Relaxed structures: P3121 GeO2(10-10) on R-3m MgCN2(11-20)

3 cells of GeO2(10-10) on 3 of MgCN2(11-20), with [0001] along [1-100]; the film is strained by −0.6% and −4.5% in the plane and +2.2% along its normal. The learned potential PET-MAD placed the film on the substrate, for up to three pairs of terminations. DFT then relaxed up to 6 Å on each side of the interface, with the rest of the substrate held and the rest of the film rigid, and the same atoms of each slab alone.

The interface (36 C, 45 Ge, 36 Mg, 72 N and 90 O atoms), relaxed in r2SCAN+rVV10:
279
Lattice="-2.0766 5.2188 0 -13.116 -5.2188 0 0 0 56" pbc="T T F"
N -13.69 -0.654 7.289
N -8.626 -0.654 7.289
N -3.561 -0.654 7.289
C -12.654 -0.001 7.257
C -7.59 -0.001 7.257
C -2.525 -0.001 7.257
N -11.619 0.653 7.286
N -6.555 0.653 7.286
N -1.491 0.653 7.286
Mg -14.146 -2.609 7.543
Mg -9.082 -2.609 7.543
Mg -6.095 2.61 7.543
Mg -15.185 0 8.814
Mg -10.121 0 8.814
Mg -5.056 0 8.814
N -12.722 -3.125 8.971
C -11.619 -2.611 8.963
N -10.517 -2.096 8.965
N -5.453 -2.096 8.965
N -9.735 2.094 8.971
N -4.67 2.094 8.971
C -8.631 2.608 8.963
C -3.567 2.608 8.963
N -2.465 3.123 8.965
Mg -14.15 -2.608 10.604
Mg -9.086 -2.608 10.604
N -13.791 -0.469 10.553
N -8.726 -0.469 10.553
N -3.662 -0.469 10.553
C -12.662 0 10.555
C -7.597 0 10.555
C -2.533 0 10.555
N -11.533 0.468 10.554
N -6.468 0.468 10.554
N -1.404 0.468 10.554
Mg -6.098 2.611 10.604
N -12.761 -3.062 12.187
N -7.697 -3.063 12.187
C -11.622 -2.609 12.187
C -6.558 -2.609 12.187
N -10.483 -2.156 12.187
N -5.419 -2.156 12.187
Mg -10.128 0 12.187
Mg -5.064 0 12.187
Mg 0 0 12.187
N -4.709 2.156 12.187
C -3.57 2.609 12.187
N -2.432 3.062 12.187
Mg -9.09 -2.609 13.809
N -13.799 -0.453 13.809
N -8.735 -0.453 13.809
N -3.671 -0.453 13.809
C -12.661 0 13.809
C -7.596 0 13.809
C -2.532 0 13.809
N -11.522 0.453 13.809
N -6.458 0.453 13.809
N -1.393 0.453 13.809
Mg -6.102 2.609 13.809
Mg -1.038 2.609 13.809
N -12.761 -3.062 15.43
N -7.697 -3.063 15.43
C -11.622 -2.609 15.43
C -6.558 -2.609 15.43
N -10.483 -2.156 15.43
N -5.419 -2.156 15.43
Mg -10.128 0 15.43
Mg -5.064 0 15.43
Mg 0 0 15.43
N -4.709 2.156 15.43
C -3.57 2.609 15.43
N -2.432 3.062 15.43
Mg -9.09 -2.609 17.051
N -13.799 -0.453 17.051
N -8.735 -0.453 17.051
N -3.671 -0.453 17.051
C -12.661 0 17.051
C -7.596 0 17.051
C -2.532 0 17.051
N -11.522 0.453 17.051
N -6.458 0.453 17.051
N -1.393 0.453 17.051
Mg -6.102 2.609 17.051
Mg -1.038 2.609 17.051
N -12.761 -3.062 18.673
N -7.697 -3.063 18.673
C -11.622 -2.609 18.673
C -6.558 -2.609 18.673
N -10.483 -2.156 18.673
N -5.419 -2.156 18.673
Mg -10.128 0 18.673
Mg -5.064 0 18.673
Mg 0 0 18.673
N -4.709 2.156 18.673
C -3.57 2.609 18.673
N -2.432 3.062 18.673
N -13.759 -0.482 20.232
Mg -14.111 -2.637 20.293
Mg -9.071 -2.63 20.336
N -8.717 -0.485 20.311
N -3.687 -0.376 20.295
C -12.629 -0.025 20.299
C -7.603 0.023 20.313
C -2.527 0.018 20.298
N -1.371 0.41 20.306
N -6.491 0.532 20.309
Mg -6.108 2.684 20.28
N -11.493 0.433 20.364
N -4.696 2.323 21.841
N -12.664 -3.138 21.851
C -6.524 -2.531 21.948
Mg -15.106 -0.061 21.907
Mg -5.074 0.178 21.917
N -9.681 2.122 21.896
C -3.517 2.661 21.865
N -2.348 2.997 21.895
C -11.544 -2.671 21.964
N -5.442 -1.958 21.993
Mg -10.063 -0.032 21.978
N -10.415 -2.197 22.078
N -13.557 -0.555 23.34
Mg -5.998 2.903 23.437
C -12.466 -0.064 23.549
N -6.524 0.782 23.547
Mg -14.007 -2.707 23.583
Mg -8.92 -2.653 23.62
N -8.602 -0.511 23.588
N -3.695 -0.152 23.584
C -7.562 0.137 23.577
C -2.485 0.1 23.577
N -1.292 0.343 23.566
N -11.354 0.435 23.737
N -12.398 -3.282 24.863
N -9.325 2.232 24.888
N -4.716 2.597 25.002
C -3.505 2.817 24.992
N -2.311 3.031 25.007
Mg -14.795 -0.2 25.121
Mg -5.057 0.589 25.084
Mg -9.865 0.026 25.229
C -11.416 -2.805 25.322
C -6.551 -2.139 25.34
N -10.316 -2.329 25.749
N -5.789 -1.226 25.765
O -13.141 -0.686 26.176
O -8.849 0.039 26.828
O -4.853 0.798 27.131
O -0.289 0.091 27.171
Ge -9.964 -2.767 27.551
O -3.442 -1.281 27.614
Ge -5.343 -1.117 27.555
O -8.242 -2.878 27.653
Ge -13.701 -0.364 27.732
O -7.493 2.321 27.933
Ge -8.948 1.267 27.996
Ge -1.699 -0.441 28.077
Ge -4.951 2.243 28.108
O -10.811 -4.134 28.304
O -3.39 3.105 28.413
O -10.636 -1.474 28.523
O -6.452 -0.563 28.816
O -2.195 0.927 28.994
O -13.911 -1.477 29.091
O -9.169 0.678 29.659
O -5.421 1.95 29.748
Ge -1.316 2.239 29.841
Ge -9.844 -0.912 29.972
Ge -5.784 0.291 30.176
O -12.974 -3.815 30.362
O -8.596 -2.055 30.403
O -4.238 -0.474 30.433
O -11.082 -0.959 31.213
O -2.37 2.491 31.216
O -6.83 0.492 31.529
O -6.142 -2.156 31.714
O -10.525 -3.852 31.782
O -1.763 -0.372 31.759
Ge -12.243 -4.035 31.934
Ge -7.869 -2.31 31.954
Ge -3.47 -0.572 31.98
Ge -11.408 0.249 32.419
Ge -7.036 1.988 32.419
Ge -2.664 3.728 32.419
O -14.423 -0.428 32.648
O -10.051 1.311 32.648
O -5.679 3.051 32.648
O -12.933 -2.853 33.019
O -8.561 -1.113 33.019
O -4.189 0.626 33.019
O -11.78 -0.387 33.996
O -7.408 1.353 33.996
O -3.036 3.092 33.996
Ge -12.188 -2.044 34.368
Ge -7.816 -0.304 34.368
Ge -3.444 1.435 34.368
O -10.752 -2.964 34.738
O -6.38 -1.225 34.738
O -2.007 0.515 34.738
O -13.287 -1.977 35.717
O -8.915 -0.237 35.717
O -4.543 1.503 35.717
O -12.699 -4.752 36.086
O -8.327 -3.012 36.086
O -3.955 -1.273 36.086
Ge -10.043 -3.177 36.313
Ge -5.671 -1.437 36.313
Ge -1.299 0.302 36.313
Ge -13.594 -0.621 36.781
Ge -9.222 1.119 36.781
Ge -4.85 2.858 36.781
O -12.237 0.441 37.01
O -7.865 2.181 37.01
O -3.493 3.921 37.01
O -10.747 -1.983 37.38
O -6.375 -0.244 37.38
O -2.003 1.496 37.38
O -13.966 -1.257 38.358
O -9.594 0.483 38.358
O -5.222 2.222 38.358
Ge -10.002 -1.174 38.729
Ge -5.63 0.565 38.729
Ge -1.258 2.305 38.729
O -12.938 -3.834 39.099
O -8.566 -2.094 39.099
O -4.194 -0.355 39.099
O -11.101 -1.107 40.078
O -6.729 0.633 40.078
O -2.357 2.372 40.078
O -10.513 -3.882 40.448
O -6.141 -2.143 40.448
O -1.769 -0.403 40.448
Ge -12.229 -4.047 40.675
Ge -7.857 -2.307 40.675
Ge -3.485 -0.568 40.675
Ge -11.408 0.249 41.142
Ge -7.036 1.988 41.142
Ge -2.664 3.728 41.142
O -14.423 -0.428 41.371
O -10.051 1.311 41.371
O -5.679 3.051 41.371
O -12.933 -2.853 41.742
O -8.561 -1.113 41.742
O -4.189 0.626 41.742
O -11.778 -0.397 42.713
O -7.406 1.343 42.713
O -3.034 3.083 42.713
Ge -12.214 -2.04 43.1
Ge -7.842 -0.3 43.1
Ge -3.47 1.439 43.1
O -10.788 -2.955 43.545
O -6.416 -1.215 43.545
O -2.044 0.524 43.545
O -13.405 -1.988 44.374
O -9.033 -0.249 44.374
O -4.661 1.491 44.374
O -12.736 -4.729 45.069
Ge -10.095 -3.255 45.109
O -8.364 -2.989 45.069
Ge -5.723 -1.516 45.109
O -3.991 -1.25 45.069
Ge -1.351 0.224 45.109
Ge -13.627 -0.711 45.548
Ge -9.255 1.029 45.548
Ge -4.883 2.768 45.548
O -12.214 0.305 45.651
O -7.842 2.045 45.651
O -3.47 3.784 45.651
O -10.758 -2.116 46.271
O -6.386 -0.376 46.271
O -2.014 1.364 46.271
O -13.923 -1.443 47.098
O -9.551 0.297 47.098
O -5.179 2.036 47.098
Ge -9.698 -1.391 47.484
Ge -5.326 0.348 47.484
Ge -0.954 2.088 47.484
O -13.356 -3.896 48.719
O -8.984 -2.156 48.719
O -4.612 -0.417 48.719

The strained slab of P3121 GeO2(10-10) alone (45 Ge and 90 O atoms), relaxed in r2SCAN+rVV10:
135
Lattice="-2.0766 5.2188 0 -13.116 -5.2188 0 0 0 35.84" pbc="T T F"
O -5.193 -1.632 6.901
O -5.77 1.172 6.981
O -8.083 -0.479 7.107
O -2.12 4.811 7.188
O -13.085 -2.685 7.257
O -10.434 1.42 7.306
Ge -6.295 -0.422 7.456
O -4.735 3.637 7.636
Ge -13.83 -1.324 7.779
Ge -8.903 0.788 7.992
Ge -6.199 2.572 7.987
Ge -3.407 4.45 8.311
Ge -11.632 1.103 8.552
O -12.746 -0.173 8.657
O -7.838 1.869 8.763
O -10.434 -2.682 9.044
O -6.381 -0.588 9.203
O -1.984 0.584 9.206
O -1.927 3.445 9.26
O -10.064 0.165 9.395
O -5.434 2.192 9.631
Ge -10.075 -1.448 10.226
Ge -1.529 1.938 10.188
Ge -5.699 0.59 10.265
O -12.967 -3.612 10.625
O -8.491 -2.008 10.661
O -4.182 -0.193 10.672
O -11.155 -1.122 11.556
O -6.79 0.611 11.642
O -2.43 2.297 11.652
O -10.519 -3.916 11.93
O -6.103 -2.099 12.031
O -1.752 -0.406 11.981
Ge -12.259 -4.035 12.167
Ge -7.802 -2.286 12.229
Ge -3.487 -0.567 12.197
Ge -11.396 0.243 12.666
Ge -7.024 1.983 12.666
Ge -2.652 3.722 12.666
O -14.411 -0.434 12.895
O -10.039 1.305 12.895
O -5.667 3.045 12.895
O -12.921 -2.859 13.266
O -8.549 -1.119 13.266
O -4.177 0.62 13.266
O -11.768 -0.393 14.243
O -7.396 1.347 14.243
O -3.024 3.086 14.243
Ge -12.176 -2.05 14.615
Ge -7.804 -0.31 14.615
Ge -3.432 1.429 14.615
O -10.74 -2.97 14.985
O -6.368 -1.23 14.985
O -1.996 0.509 14.985
O -13.275 -1.982 15.964
O -8.903 -0.243 15.964
O -4.532 1.497 15.964
O -12.687 -4.758 16.333
O -8.315 -3.018 16.333
O -3.943 -1.278 16.333
Ge -10.031 -3.183 16.56
Ge -5.659 -1.443 16.56
Ge -1.287 0.297 16.56
Ge -13.582 -0.627 17.028
Ge -9.21 1.113 17.028
Ge -4.838 2.852 17.028
O -12.225 0.436 17.257
O -7.853 2.175 17.257
O -3.481 3.915 17.257
O -10.735 -1.989 17.627
O -6.363 -0.249 17.627
O -1.991 1.49 17.627
O -13.954 -1.262 18.605
O -9.582 0.477 18.605
O -5.21 2.217 18.605
Ge -9.99 -1.18 18.976
Ge -5.618 0.56 18.976
Ge -1.246 2.299 18.976
O -12.926 -3.84 19.346
O -8.554 -2.1 19.346
O -4.182 -0.36 19.346
O -11.089 -1.113 20.325
O -6.718 0.627 20.325
O -2.345 2.367 20.325
O -10.501 -3.888 20.695
O -6.129 -2.148 20.695
O -1.757 -0.409 20.695
Ge -12.217 -4.052 20.922
Ge -7.845 -2.313 20.922
Ge -3.473 -0.573 20.922
Ge -11.396 0.243 21.389
Ge -7.024 1.983 21.389
Ge -2.652 3.722 21.389
O -14.411 -0.434 21.618
O -10.039 1.305 21.618
O -5.667 3.045 21.618
O -12.921 -2.859 21.989
O -8.549 -1.119 21.989
O -4.177 0.62 21.989
O -11.766 -0.402 22.96
O -7.394 1.337 22.96
O -3.022 3.077 22.96
Ge -12.202 -2.046 23.347
Ge -7.83 -0.306 23.347
Ge -3.458 1.433 23.347
O -10.777 -2.961 23.792
O -6.405 -1.221 23.792
O -2.033 0.518 23.792
O -13.393 -1.994 24.621
O -9.021 -0.255 24.621
O -4.649 1.485 24.621
O -12.724 -4.735 25.316
O -8.352 -2.995 25.316
O -3.98 -1.255 25.316
Ge -10.084 -3.261 25.356
Ge -5.712 -1.521 25.356
Ge -1.34 0.218 25.356
Ge -13.615 -0.717 25.795
Ge -9.243 1.023 25.795
Ge -4.871 2.762 25.795
O -12.203 0.299 25.898
O -7.83 2.039 25.898
O -3.458 3.779 25.898
O -10.746 -2.121 26.518
O -6.374 -0.382 26.518
O -2.002 1.358 26.518
O -13.911 -1.448 27.345
O -9.539 0.291 27.345
O -5.167 2.031 27.345
Ge -9.686 -1.397 27.731
Ge -5.314 0.343 27.731
Ge -0.942 2.082 27.731
O -13.344 -3.902 28.966
O -8.972 -2.162 28.966
O -4.6 -0.422 28.966

The interface (36 C, 45 Ge, 36 Mg, 72 N and 90 O atoms), relaxed in r2SCAN+rVV10:
279
Lattice="-2.0766 5.2188 0 -13.116 -5.2188 0 0 0 53.76" pbc="T T F"
C -12.654 -0.001 6.828
C -7.59 -0.001 6.828
C -2.525 -0.001 6.828
N -13.69 -0.654 6.859
N -8.626 -0.654 6.859
N -3.561 -0.654 6.859
N -11.619 0.653 6.856
N -6.555 0.653 6.856
N -1.491 0.653 6.856
Mg -14.146 -2.609 7.114
Mg -9.082 -2.609 7.114
Mg -6.095 2.61 7.114
Mg -15.185 0 8.385
Mg -10.121 0 8.385
Mg -5.056 0 8.385
N -12.722 -3.125 8.542
C -11.619 -2.611 8.534
N -10.517 -2.096 8.536
N -5.453 -2.096 8.536
N -9.735 2.094 8.542
N -4.67 2.094 8.542
C -8.631 2.608 8.534
C -3.567 2.608 8.534
N -2.465 3.123 8.536
N -13.791 -0.469 10.123
N -8.726 -0.469 10.123
N -3.662 -0.469 10.123
C -12.662 0 10.126
C -7.597 0 10.126
C -2.533 0 10.126
N -11.533 0.468 10.125
N -6.468 0.468 10.125
N -1.404 0.468 10.125
Mg -14.15 -2.608 10.175
Mg -9.086 -2.608 10.175
Mg -6.098 2.611 10.175
N -12.761 -3.062 11.758
N -7.697 -3.063 11.758
C -11.622 -2.609 11.758
C -6.558 -2.609 11.758
N -10.483 -2.156 11.758
N -5.419 -2.156 11.758
Mg -10.128 0 11.758
Mg -5.064 0 11.758
Mg 0 0 11.758
N -4.709 2.156 11.758
C -3.57 2.609 11.758
N -2.432 3.062 11.758
Mg -9.09 -2.609 13.379
N -13.799 -0.453 13.379
N -8.735 -0.453 13.379
N -3.671 -0.453 13.379
C -12.661 0 13.379
C -7.596 0 13.379
C -2.532 0 13.379
N -11.522 0.453 13.379
N -6.458 0.453 13.379
N -1.393 0.453 13.379
Mg -6.102 2.609 13.379
Mg -1.038 2.609 13.379
N -12.761 -3.062 15.001
N -7.697 -3.063 15.001
C -11.622 -2.609 15.001
C -6.558 -2.609 15.001
N -10.483 -2.156 15.001
N -5.419 -2.156 15.001
Mg -10.128 0 15.001
Mg -5.064 0 15.001
Mg 0 0 15.001
N -4.709 2.156 15.001
C -3.57 2.609 15.001
N -2.432 3.062 15.001
Mg -9.09 -2.609 16.622
N -13.799 -0.453 16.622
N -8.735 -0.453 16.622
N -3.671 -0.453 16.622
C -12.661 0 16.622
C -7.596 0 16.622
C -2.532 0 16.622
N -11.522 0.453 16.622
N -6.458 0.453 16.622
N -1.393 0.453 16.622
Mg -6.102 2.609 16.622
Mg -1.038 2.609 16.622
N -12.761 -3.062 18.244
N -7.697 -3.063 18.244
C -11.622 -2.609 18.244
C -6.558 -2.609 18.244
N -10.483 -2.156 18.244
N -5.419 -2.156 18.244
Mg -10.128 0 18.244
Mg -5.064 0 18.244
Mg 0 0 18.244
N -4.709 2.156 18.244
C -3.57 2.609 18.244
N -2.432 3.062 18.244
N -11.541 0.445 19.829
Mg -9.103 -2.615 19.858
N -8.739 -0.452 19.881
N -3.661 -0.495 19.921
N -13.826 -0.424 19.912
C -12.682 0.012 19.87
C -7.594 -0.02 19.874
C -2.541 -0.003 19.891
N -6.448 0.408 19.868
N -1.42 0.487 19.858
Mg -6.105 2.563 19.875
Mg -1.063 2.634 19.868
N -10.546 -2.175 21.41
N -7.516 2.966 21.411
N -2.534 3.101 21.397
C -11.688 -2.595 21.489
Mg -5.091 -0.115 21.549
Mg -10.176 -0.018 21.475
Mg -0.1 0.032 21.513
N -9.816 2.138 21.49
C -8.666 2.553 21.454
C -3.633 2.573 21.495
N -12.837 -3.018 21.574
N -4.732 2.043 21.592
N -11.696 0.408 23.005
Mg -9.165 -2.651 23.099
C -12.843 0.008 23.104
N -6.504 0.252 23.142
Mg -6.241 2.399 23.131
Mg -1.22 2.652 23.07
N -8.834 -0.494 23.162
N -13.995 -0.398 23.214
C -7.668 -0.117 23.151
C -2.642 -0.062 23.226
N -1.562 0.516 23.153
N -3.714 -0.643 23.3
N -2.854 3.064 24.329
N -10.774 -2.118 24.401
N -7.777 2.812 24.406
C -11.86 -2.507 24.647
Mg -10.342 -0.04 24.64
C -8.898 2.373 24.559
N -10.035 1.947 24.674
C -3.832 2.488 24.659
Mg -0.25 0.011 24.795
N -13.031 -2.924 24.878
Mg -5.209 -0.489 24.89
N -4.905 1.878 24.925
O -14.764 -0.89 26.34
Ge -13.838 -2.304 26.463
O -4.484 -1.767 26.686
O -10.875 0.087 26.702
O -5.89 0.242 26.712
Ge -5.559 1.995 26.656
O -9.421 -2.187 26.841
O -1.295 1.256 26.764
Ge -9.511 -3.735 27.622
O -12.819 -1.849 27.841
Ge -9.739 -0.784 27.834
O -4.267 2.27 27.813
O -11.146 -4.199 27.924
O -8.436 0.378 27.935
Ge -5.464 -0.963 28.115
O -6.898 -2.005 28.175
O -2.725 -0.31 28.446
Ge -1.29 0.651 28.415
Ge -13.548 -0.507 28.755
Ge -8.939 1.706 29.029
O -10.672 1.314 29.11
Ge -4.883 3.292 29.122
O -2.134 4.851 29.122
O -10.177 -1.514 29.349
O -5.769 0.349 29.336
O -6.607 3.174 29.283
O -1.522 2.085 29.4
O -12.732 -0.567 30.307
O -8.292 1.254 30.564
O -4.042 2.958 30.592
Ge -11.252 -1.41 30.728
Ge -6.809 0.301 30.73
Ge -2.554 2.066 30.8
O -11.617 -3.07 31.12
O -7.257 -1.351 31.104
O -2.883 0.39 31.125
O -10.443 -0.642 32.093
O -6.071 1.098 32.093
O -1.699 2.838 32.093
O -8.964 -3.062 32.462
O -4.592 -1.323 32.462
O -0.22 0.417 32.462
Ge -11.976 -3.743 32.689
Ge -7.604 -2.003 32.689
Ge -3.232 -0.264 32.689
Ge -11.152 0.554 33.157
Ge -6.78 2.294 33.157
Ge -2.408 4.034 33.157
O -12.868 0.394 33.386
O -8.496 2.133 33.386
O -4.124 3.873 33.386
O -12.285 -2.392 33.756
O -7.913 -0.652 33.756
O -3.541 1.087 33.756
O -10.445 0.348 34.734
O -6.073 2.087 34.734
O -1.701 3.827 34.734
Ge -13.382 -2.316 35.105
Ge -9.01 -0.576 35.105
Ge -4.638 1.163 35.105
O -9.421 -2.232 35.475
O -5.049 -0.492 35.475
O -0.677 1.248 35.475
O -12.629 -1.511 36.454
O -8.257 0.228 36.454
O -3.885 1.968 36.454
O -11.15 -3.932 36.823
O -6.778 -2.193 36.823
O -2.406 -0.453 36.823
Ge -9.79 -2.873 37.051
Ge -5.418 -1.133 37.051
Ge -1.046 0.606 37.051
Ge -13.338 -0.316 37.518
Ge -8.966 1.424 37.518
Ge -4.594 3.164 37.518
O -10.682 1.264 37.747
O -6.31 3.003 37.747
O -1.938 4.743 37.747
O -10.099 -1.522 38.118
O -5.727 0.218 38.118
O -1.355 1.957 38.118
O -12.631 -0.522 39.095
O -8.259 1.218 39.095
O -3.887 2.957 39.095
Ge -11.196 -1.446 39.467
Ge -6.824 0.294 39.467
Ge -2.452 2.033 39.467
O -11.607 -3.101 39.837
O -7.235 -1.362 39.837
O -2.864 0.378 39.837
O -10.443 -0.642 40.816
O -6.071 1.098 40.816
O -1.699 2.838 40.816
O -8.964 -3.062 41.185
O -4.592 -1.323 41.185
O -0.22 0.417 41.185
Ge -11.976 -3.743 41.412
Ge -7.604 -2.003 41.412
Ge -3.232 -0.264 41.412
Ge -11.157 0.55 41.874
Ge -6.785 2.289 41.874
Ge -2.413 4.029 41.874
O -12.874 0.376 42.094
O -8.502 2.115 42.094
O -4.13 3.855 42.094
O -12.232 -2.405 42.506
O -7.86 -0.665 42.506
O -3.488 1.074 42.506
O -10.434 0.317 43.441
O -6.062 2.057 43.441
O -1.69 3.796 43.441
Ge -13.368 -2.341 43.824
Ge -8.996 -0.602 43.824
Ge -4.624 1.138 43.824
O -9.313 -2.221 44.344
O -4.941 -0.482 44.344
O -0.569 1.258 44.344
O -12.596 -1.252 45.013
O -8.224 0.487 45.013
O -3.852 2.227 45.013
O -11.18 -3.674 45.826
O -6.808 -1.935 45.826
O -2.436 -0.195 45.826
Ge -13.551 -0.129 45.861
Ge -9.179 1.611 45.861
Ge -4.807 3.35 45.861
Ge -9.835 -2.508 46.059
Ge -5.463 -0.768 46.059
Ge -1.091 0.971 46.059
O -10.729 1.406 46.513
O -6.357 3.146 46.513
O -1.985 4.885 46.513
O -10.078 -1.124 46.921
O -5.706 0.615 46.921
O -1.334 2.355 46.921

The strained slab of P3121 GeO2(10-10) alone (45 Ge and 90 O atoms), relaxed in r2SCAN+rVV10:
135
Lattice="-2.0766 5.2188 0 -13.116 -5.2188 0 0 0 35.84" pbc="T T F"
O -13.7 -1.522 6.917
Ge -13.557 -2.298 8.328
O -0.881 1.277 8.733
O -9.584 -2.268 8.804
O -5.159 -0.418 8.794
O -11.017 0.158 8.813
O -6.67 1.96 8.8
Ge -9.654 -3.741 9.724
Ge -5.242 -1.897 9.7
Ge -9.904 -0.834 9.733
Ge -5.512 1.013 9.719
O -12.942 -1.705 9.86
O -4.147 2.105 9.991
O -11.294 -4.147 10.12
O -8.556 0.202 10.127
O -6.877 -2.226 10.194
O -2.609 -0.284 10.27
Ge -1.209 0.74 10.354
Ge -13.596 -0.475 10.922
O -2.211 4.743 11.043
Ge -9.142 1.543 11.141
Ge -4.696 3.394 11.077
O -6.428 3.183 11.229
O -10.371 -1.496 11.296
O -5.888 0.354 11.319
O -10.874 1.408 11.28
O -1.453 2.077 11.452
O -12.827 -0.615 12.473
O -3.973 3.064 12.618
O -8.341 1.311 12.651
Ge -11.283 -1.418 12.764
Ge -6.868 0.344 12.751
Ge -2.544 2.072 12.812
O -11.606 -3.089 13.14
O -7.268 -1.317 13.125
O -2.928 0.405 13.125
O -10.441 -0.64 14.109
O -6.069 1.099 14.109
O -1.697 2.839 14.109
O -8.962 -3.061 14.478
O -4.59 -1.322 14.478
O -0.218 0.418 14.478
Ge -11.974 -3.742 14.706
Ge -7.602 -2.002 14.706
Ge -3.23 -0.263 14.706
Ge -11.149 0.556 15.173
Ge -6.777 2.295 15.173
Ge -2.405 4.035 15.173
O -12.865 0.395 15.402
O -8.493 2.135 15.402
O -4.121 3.874 15.402
O -12.282 -2.391 15.773
O -7.91 -0.651 15.773
O -3.538 1.089 15.773
O -10.442 0.349 16.75
O -6.07 2.089 16.75
O -1.698 3.828 16.75
Ge -13.38 -2.315 17.122
Ge -9.008 -0.575 17.122
Ge -4.636 1.165 17.122
O -9.419 -2.23 17.492
O -5.047 -0.491 17.492
O -0.675 1.249 17.492
O -12.627 -1.51 18.471
O -8.255 0.229 18.471
O -3.883 1.969 18.471
O -11.148 -3.931 18.84
O -6.776 -2.191 18.84
O -2.404 -0.452 18.84
Ge -9.788 -2.872 19.067
Ge -5.416 -1.132 19.067
Ge -1.044 0.607 19.067
Ge -13.335 -0.314 19.535
Ge -8.963 1.425 19.535
Ge -4.591 3.165 19.535
O -10.679 1.265 19.764
O -6.307 3.004 19.764
O -1.935 4.744 19.764
O -10.096 -1.521 20.134
O -5.724 0.219 20.134
O -1.352 1.958 20.134
O -12.628 -0.521 21.112
O -8.256 1.219 21.112
O -3.884 2.958 21.112
Ge -11.194 -1.445 21.483
Ge -6.822 0.295 21.483
Ge -2.45 2.034 21.483
O -11.605 -3.1 21.853
O -7.233 -1.36 21.853
O -2.861 0.379 21.853
O -10.441 -0.64 22.832
O -6.069 1.099 22.832
O -1.697 2.839 22.832
O -8.962 -3.061 23.202
O -4.59 -1.322 23.202
O -0.218 0.418 23.202
Ge -11.974 -3.742 23.429
Ge -7.602 -2.002 23.429
Ge -3.23 -0.263 23.429
Ge -11.154 0.551 23.891
Ge -6.782 2.291 23.891
Ge -2.41 4.03 23.891
O -12.872 0.377 24.111
O -8.5 2.116 24.111
O -4.128 3.856 24.111
O -12.23 -2.403 24.523
O -7.858 -0.664 24.523
O -3.486 1.076 24.523
O -10.432 0.318 25.457
O -6.06 2.058 25.457
O -1.688 3.798 25.457
Ge -13.365 -2.34 25.841
Ge -8.994 -0.601 25.841
Ge -4.622 1.139 25.841
O -9.311 -2.22 26.361
O -4.939 -0.481 26.361
O -0.567 1.259 26.361
O -12.593 -1.251 27.029
O -8.221 0.489 27.029
O -3.849 2.228 27.029
O -11.177 -3.673 27.843
O -6.805 -1.934 27.843
O -2.433 -0.194 27.843
Ge -13.549 -0.128 27.877
Ge -9.177 1.612 27.877
Ge -4.805 3.351 27.877
Ge -9.833 -2.507 28.076
Ge -5.461 -0.767 28.076
Ge -1.089 0.972 28.076
O -10.727 1.407 28.529
O -6.355 3.147 28.529
O -1.983 4.887 28.529
O -10.076 -1.123 28.938
O -5.704 0.617 28.938
O -1.332 2.356 28.938
